Relaxed structures from a DFT study of these cases:
- an inhibitor layer of acetic acid (bound by AcOH + OH* → C2H3O2* + H2O) on amorphous Ta2O5 with 4.7 OH per nm²
- a full inhibitor layer of acetic acid (bound by AcOH + OH* → C2H3O2* + H2O) on amorphous Ta2O5 with 4.7 OH per nm²

They can include metastable forms and reference structures, such as a clean host or a free molecule. Learned potentials proposed many of the starting structures, and made any amorphous part.

A slab (H12O66Ta24), relaxed in r2SCAN+rVV10 with the first 49 atoms held:
102
Lattice="11.1278 0 0 -0.443 11.4116 0 0 0 30" pbc="T T F"
H 3.724 9.519 6
H 2.882 7.387 6.176
O 2.842 9.295 6.318
O 2.924 6.495 6.567
H 0.595 9.244 6.573
H 1.854 0.684 7.546
O 0.745 9.534 7.479
H 6.773 5.905 7.679
O 9.882 7.999 7.74
O 7.698 6.181 7.752
O 4.599 10.291 7.785
O 2.536 0.328 8.125
O 4.84 5.154 8.054
Ta 2.679 9.712 8.248
Ta 3.183 6.081 8.387
O 7.596 0.341 8.471
O 9.711 10.951 8.577
H 5.228 4.593 8.747
O 1.61 5.16 8.701
O 10.525 2.332 8.774
O 10.202 5.142 8.752
Ta 9.133 6.652 8.841
O 3.209 7.957 8.753
Ta 5.841 0.005 9.033
O 1.934 2.64 8.963
Ta 10.502 9.309 9.037
O 4.866 1.625 9.154
Ta 9.224 1.087 9.33
Ta 0.371 3.85 9.551
O 7.918 2.576 9.663
O 1.227 9.525 9.707
Ta 3.028 1.444 9.814
O 8.508 8.423 9.819
O 3.427 10.754 9.916
O -0.254 7.551 10.129
O 3.652 5.793 10.381
O 8.093 5.995 10.474
O 5.946 4.169 10.618
O 5.814 10.594 10.649
Ta 7.89 4.029 10.814
O 9.86 3.814 10.904
O 9.649 0.663 11.041
O 5.704 8.032 10.97
O 10.435 9.963 11.014
O 1.763 1.004 11.234
O 3.557 2.826 11.165
O 1.224 3.877 11.188
Ta 7.494 7.897 11.373
O 2.809 8.551 11.393
Ta 0.811 8.427 11.545
Ta 4.327 4.612 11.552
Ta 4.378 9.512 11.611
Ta -0.207 11.404 12.217
O 1.216 6.757 12.4
O 7.701 9.409 12.468
O 3.765 11.204 12.513
O -0.041 2.03 12.562
O 8.01 3.506 12.584
Ta 1.954 2.716 12.716
O 10.201 8.1 12.714
O 0.993 9.982 12.725
O 2.92 4.596 12.948
O 5.372 5.517 12.887
Ta 10.042 3.594 12.972
O 9.955 5.433 12.996
O 7.694 6.826 13.001
O 4.823 8.997 13.341
O 3.571 2.283 13.683
O 9.699 11.11 13.692
O 1.627 0.87 13.769
O 0.792 3.924 13.841
Ta 1.747 5.84 14.014
Ta 3.474 0.371 14.082
Ta 9.651 7.023 14.084
O 3.063 7.161 14.21
Ta 8.193 10.16 14.161
Ta 6.485 5.957 14.328
O 6.703 11.309 14.255
O 9.392 3.175 14.746
O 0.149 6.663 14.916
O 8.654 8.491 14.971
O 2.899 10.066 15.013
Ta 3.996 8.53 15.144
O 8.33 5.691 15.165
O 6.29 4.291 15.263
O 5.661 7.248 15.274
O 4.824 0.786 15.468
O 2.353 5.272 15.808
Ta 8.022 3.771 15.875
Ta 6.525 0.349 16.08
O 5.424 9.689 16.124
O 7.997 10.758 16.178
O 7.364 2.041 16.276
H 1.942 4.544 16.28
H 6.1 9.093 16.468
H 2.994 6.874 16.767
O 3.341 7.787 16.765
H 8.411 10.331 16.932
O 8.6 4.249 17.605
H 8.931 5.108 17.878
O 6.331 0.135 17.972
H 5.462 10.82 18.43

A slab (C8H20O70Ta24), relaxed in r2SCAN+rVV10 with the first 49 atoms held:
122
Lattice="11.1278 0 0 -0.443 11.4116 0 0 0 30" pbc="T T F"
H 3.724 9.519 6
H 2.882 7.387 6.176
O 2.842 9.295 6.318
O 2.924 6.495 6.567
H 0.595 9.244 6.573
H 1.854 0.684 7.546
O 0.745 9.534 7.479
H 6.773 5.905 7.679
O 9.882 7.999 7.74
O 7.698 6.181 7.752
O 4.599 10.291 7.785
O 2.536 0.328 8.125
O 4.84 5.154 8.054
Ta 2.679 9.712 8.248
Ta 3.183 6.081 8.387
O 7.596 0.341 8.471
O 9.711 10.951 8.577
H 5.228 4.593 8.747
O 1.61 5.16 8.701
O 10.525 2.332 8.774
O 10.202 5.142 8.752
Ta 9.133 6.652 8.841
O 3.209 7.957 8.753
Ta 5.841 0.005 9.033
O 1.934 2.64 8.963
Ta 10.502 9.309 9.037
O 4.866 1.625 9.154
Ta 9.224 1.087 9.33
Ta 0.371 3.85 9.551
O 7.918 2.576 9.663
O 1.227 9.525 9.707
Ta 3.028 1.444 9.814
O 8.508 8.423 9.819
O 3.427 10.754 9.916
O -0.254 7.551 10.129
O 3.652 5.793 10.381
O 8.093 5.995 10.474
O 5.946 4.169 10.618
O 5.814 10.594 10.649
Ta 7.89 4.029 10.814
O 9.86 3.814 10.904
O 9.649 0.663 11.041
O 5.704 8.032 10.97
O 10.435 9.963 11.014
O 1.763 1.004 11.234
O 3.557 2.826 11.165
O 1.224 3.877 11.188
Ta 7.494 7.897 11.373
O 2.809 8.551 11.393
Ta 4.328 4.612 11.561
Ta 0.784 8.418 11.572
Ta 4.362 9.524 11.555
Ta 0.242 0 12.214
O -0.05 2.024 12.547
O 1.287 6.792 12.495
O 7.7 9.408 12.462
O 3.784 11.158 12.499
O 7.976 3.498 12.562
Ta 1.931 2.731 12.725
O 10.22 8.057 12.734
O 1.006 9.984 12.71
O 5.373 5.506 12.901
Ta 10.01 3.566 12.982
O 2.906 4.62 12.965
O 9.92 5.411 12.995
O 7.668 6.829 13.012
O 4.868 8.984 13.349
O 3.565 2.29 13.658
O 9.724 11.098 13.689
O 1.627 0.884 13.766
O 0.747 3.928 13.82
Ta 3.497 0.38 14.063
Ta 1.75 5.838 14.089
Ta 9.632 6.969 14.112
Ta 8.218 10.155 14.163
O 6.731 11.327 14.28
Ta 6.509 5.908 14.354
O 2.992 7.201 14.518
O 9.26 3.039 14.668
O 0.132 6.604 14.949
O 8.664 8.477 14.953
O 2.921 10.051 14.98
Ta 4.15 8.616 15.063
O 6.317 4.174 15.173
O 8.323 5.654 15.176
O 4.913 0.785 15.298
O 5.621 7.158 15.329
O 2.298 4.98 15.774
Ta 7.978 3.615 15.913
Ta 6.51 0.163 16.114
O 8.076 10.751 16.134
O 5.394 9.743 16.177
H 3.903 3.131 16.315
O 7.361 1.95 16.439
H 8.367 10.232 16.888
C 2.5 4.619 17.024
O 3.44 8.022 17.039
C 3.682 3.708 17.212
O 9.655 4.006 17.184
H 4.56 4.331 17.415
H 5.417 9.037 17.545
O 7.673 4.613 17.804
O 5.184 0.662 17.88
O 1.806 5.015 17.943
C 8.935 4.633 18.022
H 3.526 3.055 18.067
C 3.937 8.068 18.18
O 6.671 11.156 18.188
O 5.1 8.597 18.417
C 6.045 0.227 18.691
H 9.456 6.449 18.908
C 9.537 5.385 19.146
H 2.753 6.569 19.085
H 10.588 5.126 19.247
C 3.195 7.532 19.347
H 2.366 8.215 19.552
H 8.975 5.211 20.063
C 5.854 0.288 20.165
H 3.835 7.468 20.223
H 4.796 0.335 20.408
H 6.334 1.198 20.533
H 5.889 10.846 20.642
